Relaxed crystal structures

KMnPdF5 (Amm2), relaxed in r2SCAN+U:
{"group": "Amm2", "cell": {"a": 4.165, "b": 4.332, "c": 12.929}, "sites": [["K", "2b", 0.5, 0, 0.5], ["Pd", "2a", 0, 0, 0.1603], ["Mn", "2a", 0, 0, 0.8368], ["F", "2a", 0, 0, -0.005], ["F", "2a", 0, 0, 0.6669], ["F", "2a", 0, 0, 0.3351], ["F", "2b", 0.5, 0, 0.1468], ["F", "2b", 0.5, 0, 0.8499]]}

MnRhF6 (P-1), relaxed in r2SCAN+U:
{"group": "P-1", "cell": {"a": 5.365, "b": 5.282, "c": 5.463, "alpha": 55.49, "beta": 53.61, "gamma": 54.96}, "sites": [["Mn", "1a", 0, 0, 0], ["Rh", "1h", 0.5, 0.5, 0.5], ["F", "2i", 0.3928, 0.0967, 0.7559], ["F", "2i", 0.753, 0.3898, 0.1032], ["F", "2i", 0.106, 0.7449, 0.4026]]}

MnIrF6 (P-1), relaxed in r2SCAN+U:
{"group": "P-1", "cell": {"a": 5.544, "b": 5.604, "c": 5.537, "alpha": 54.23, "beta": 54.05, "gamma": 54.43}, "sites": [["Mn", "1a", 0, 0, 0], ["Ir", "1h", 0.5, 0.5, 0.5], ["F", "2i", 0.3987, 0.1138, 0.7417], ["F", "2i", 0.735, 0.4056, 0.1171], ["F", "2i", 0.1165, 0.7378, 0.408]]}

AgMnPdF5 (Pm), relaxed in r2SCAN+U:
{"group": "Pm", "cell": {"a": 4.257, "b": 4.188, "c": 6.739, "beta": 102.59}, "sites": [["Ag", "1a", 0, 0, 0], ["Mn", "1b", 0.4137, 0.5, 0.7262], ["Pd", "1b", 0.7948, 0.5, 0.3485], ["F", "1a", 0.3753, 0, 0.7846], ["F", "1a", 0.8078, 0, 0.3168], ["F", "1b", 0.3126, 0.5, 0.398], ["F", "1b", 0.6793, 0.5, 0.0223], ["F", "1b", 0.9024, 0.5, 0.6852]]}

MnCrF6 (P2/m), relaxed in r2SCAN+U:
{"group": "P2/m", "cell": {"a": 5.24, "b": 3.823, "c": 5.338, "beta": 92.08}, "sites": [["Mn", "1a", 0, 0, 0], ["Cr", "1g", 0.5, 0, 0.5], ["F", "1b", 0, 0.5, 0], ["F", "1h", 0.5, 0.5, 0.5], ["F", "2m", 0.1992, 0, 0.6828], ["F", "2m", 0.3064, 0, 0.1843]]}
